Relaxed structures: P-31m BaSb2O6(11-20) on P42/mnm TiO2(100)

1 cell of BaSb2O6(11-20) on 4 of TiO2(100), with [0001] along [001]; the film is strained by +2.7% and −0.3% in the plane and −0.5% along its normal. The learned potential PET-MAD placed the film on the substrate, for up to three pairs of terminations. DFT then relaxed up to 6 Å on each side of the interface, with the rest of the substrate held and the rest of the film rigid, and the same atoms of each slab alone.

The interface (7 Ba, 106 O, 14 Sb and 32 Ti atoms), relaxed in r2SCAN+rVV10:
159
Lattice="5.9148 0 0 0 9.175 0 0 0 50.4" pbc="T T F"
O 2.956 1.715 6.697
O 5.913 1.715 6.697
O 2.956 6.302 6.697
O 5.913 6.302 6.697
Ti 1.475 2.211 7.672
Ti 4.433 2.211 7.672
Ti 1.475 6.798 7.672
Ti 4.433 6.798 7.672
O 0.003 3.413 8.454
O 2.96 3.413 8.454
O 0.003 8 8.454
O 2.96 8 8.454
O 1.48 1.005 9.041
O 4.437 1.005 9.041
O 1.48 5.592 9.041
O 4.437 5.592 9.041
Ti 2.948 4.555 9.914
Ti 5.905 4.555 9.914
Ti 2.948 9.142 9.914
Ti 5.905 9.142 9.914
O 1.478 3.74 10.809
O 4.436 3.74 10.809
O 1.478 8.327 10.809
O 4.436 8.327 10.809
O 0.001 1.45 11.323
O 2.958 1.45 11.323
O 0.001 6.037 11.323
O 2.958 6.037 11.323
Ti 1.479 2.294 12.227
Ti 4.436 2.294 12.227
Ti 1.479 6.881 12.227
Ti 4.436 6.881 12.227
O 0 3.192 13.125
O 2.957 3.192 13.125
O 0 7.779 13.125
O 2.957 7.779 13.125
O 1.479 0.898 13.623
O 4.436 0.898 13.623
O 1.479 5.485 13.623
O 4.436 5.485 13.623
Ti 0 0 14.521
Ti 2.957 0 14.521
Ti 0 4.588 14.521
Ti 2.957 4.588 14.521
O 1.479 3.689 15.419
O 4.436 3.689 15.419
O 1.479 8.277 15.419
O 4.436 8.277 15.419
O 0 1.396 15.917
O 2.957 1.396 15.917
O 0 5.983 15.917
O 2.957 5.983 15.917
Ti 1.479 2.294 16.815
Ti 4.436 2.294 16.815
Ti 1.479 6.881 16.815
Ti 4.436 6.881 16.815
O 0 3.192 17.713
O 2.957 3.192 17.713
O 0 7.779 17.713
O 2.957 7.779 17.713
O 1.479 0.898 18.211
O 4.436 0.898 18.211
O 1.479 5.485 18.211
O 4.436 5.485 18.211
Ti 0 0 19.109
Ti 2.957 0 19.109
Ti 0 4.588 19.109
Ti 2.957 4.588 19.109
O 1.466 3.697 19.967
O 4.448 3.689 19.975
O 1.47 8.284 20.001
O 4.443 8.295 20.008
O 2.978 1.381 20.53
O 5.91 1.405 20.526
O 2.962 5.957 20.568
O 5.896 5.996 20.567
Ti 1.513 2.219 21.377
Ti 4.534 2.38 21.385
Ti 4.373 6.803 21.421
Ti 1.331 6.951 21.508
O 2.967 3.309 22.118
O 2.917 7.883 22.249
O 0.012 3.276 22.265
O 0.042 7.929 22.362
O 1.463 1.084 22.864
O 4.37 1.149 22.944
O 4.457 5.692 22.92
O 1.472 5.671 22.971
Ti 3.012 4.477 23.483
Ti 2.932 9.118 23.544
Ti 5.74 0.206 23.85
Ti 0.125 4.517 23.872
O 1.653 3.718 24.5
O 4.393 3.729 24.46
O 4.347 8.426 24.476
O 1.579 8.685 24.839
O 5.811 1.248 25.55
O 5.896 5.311 25.648
Sb 0.963 0.094 26.678
O 5.58 7.782 26.72
Ba 4.225 3.103 26.903
Sb 0.909 6.303 26.931
O 2.176 7.747 27.297
O 2.275 1.337 27.548
O 2.242 4.985 27.638
O 0.029 0.499 28.418
O 0.012 5.865 28.598
O 0.203 3.164 28.815
Ba 4.195 7.798 29.193
Sb 1.33 1.619 29.335
Sb 1.352 4.65 29.409
O 2.576 3.124 29.805
O 2.471 0.322 30.317
O 2.491 5.98 30.346
O 0.302 1.462 31.042
O 0.333 4.811 31.102
O 0.259 7.754 31.382
Sb 1.387 0.107 32.004
Ba 4.344 3.167 32.004
Sb 1.387 6.226 32.004
O 2.515 7.755 32.624
O 2.512 1.416 33.013
O 2.512 4.918 33.012
O 0.263 0.329 33.64
O 0.263 6.005 33.64
O 0.259 3.167 34.026
Sb 1.387 1.639 34.648
Sb 1.387 4.695 34.647
Ba 4.344 7.754 34.647
O 2.515 3.167 35.268
O 2.512 0.33 35.656
O 2.512 6.003 35.656
O 0.263 1.418 36.284
O 0.263 4.916 36.283
O 0.259 7.754 36.669
Sb 1.387 0.107 37.291
Ba 4.344 3.167 37.291
Sb 1.387 6.226 37.291
O 2.515 7.755 37.911
O 2.512 1.416 38.3
O 2.512 4.918 38.299
O 0.267 0.334 38.942
O 0.267 5.999 38.942
O 0.226 3.167 39.425
Sb 1.401 1.63 39.95
Sb 1.402 4.704 39.95
Ba 4.553 7.754 40.184
O 2.526 3.166 40.575
O 2.698 0.373 40.808
O 2.7 5.96 40.808
O 0.416 1.235 41.653
O 0.417 5.097 41.654
O 0.581 7.753 42.534
Sb 1.871 0.113 42.568
Ba 4.205 3.163 42.628
Sb 1.871 6.217 42.568
O 3.111 7.753 42.853
O 2.585 1.407 43.677
O 2.59 4.922 43.673

The strained slab of P-31m BaSb2O6(11-20) alone (7 Ba, 42 O and 14 Sb atoms), relaxed in r2SCAN+rVV10:
63
Lattice="5.9148 0 0 0 9.175 0 0 0 32" pbc="T T F"
O 0.174 1.4 7.006
O 0.171 4.937 7.009
O 5.567 7.756 7.866
Sb 0.9 0.114 8.104
Ba 4.461 3.167 8.054
Sb 0.899 6.224 8.105
O 2.187 7.756 8.095
O 2.376 1.215 8.989
O 2.374 5.122 8.989
O 0.1 0.384 9.873
O 0.1 5.955 9.875
O 0.299 3.17 10.059
Ba 4.123 7.757 10.423
Sb 1.412 1.639 10.698
Sb 1.412 4.699 10.699
O 2.62 3.169 11.153
O 2.523 0.328 11.691
O 2.523 6.011 11.692
O 0.357 1.507 12.378
O 0.357 4.832 12.379
O 0.27 7.757 12.722
Sb 1.398 0.11 13.343
Ba 4.355 3.17 13.343
Sb 1.398 6.229 13.344
O 2.526 7.757 13.964
O 2.523 1.419 14.352
O 2.523 4.92 14.352
O 0.274 0.331 14.979
O 0.274 6.008 14.98
O 0.27 3.17 15.365
Sb 1.398 1.641 15.987
Sb 1.398 4.698 15.987
Ba 4.355 7.757 15.987
O 2.526 3.17 16.608
O 2.523 0.333 16.995
O 2.523 6.006 16.996
O 0.274 1.42 17.623
O 0.274 4.919 17.623
O 0.27 7.757 18.009
Sb 1.398 0.11 18.63
Ba 4.355 3.17 18.63
Sb 1.398 6.229 18.631
O 2.526 7.757 19.251
O 2.523 1.419 19.639
O 2.523 4.92 19.639
O 0.278 0.336 20.282
O 0.278 6.002 20.282
O 0.237 3.17 20.765
Sb 1.412 1.632 21.289
Sb 1.413 4.706 21.289
Ba 4.564 7.756 21.524
O 2.537 3.169 21.914
O 2.709 0.376 22.148
O 2.711 5.962 22.148
O 0.427 1.237 22.993
O 0.428 5.099 22.994
Sb 1.882 0.116 23.907
Sb 1.882 6.22 23.907
O 0.592 7.755 23.874
Ba 4.216 3.166 23.968
O 3.122 7.756 24.193
O 2.596 1.41 25.017
O 2.601 4.924 25.012
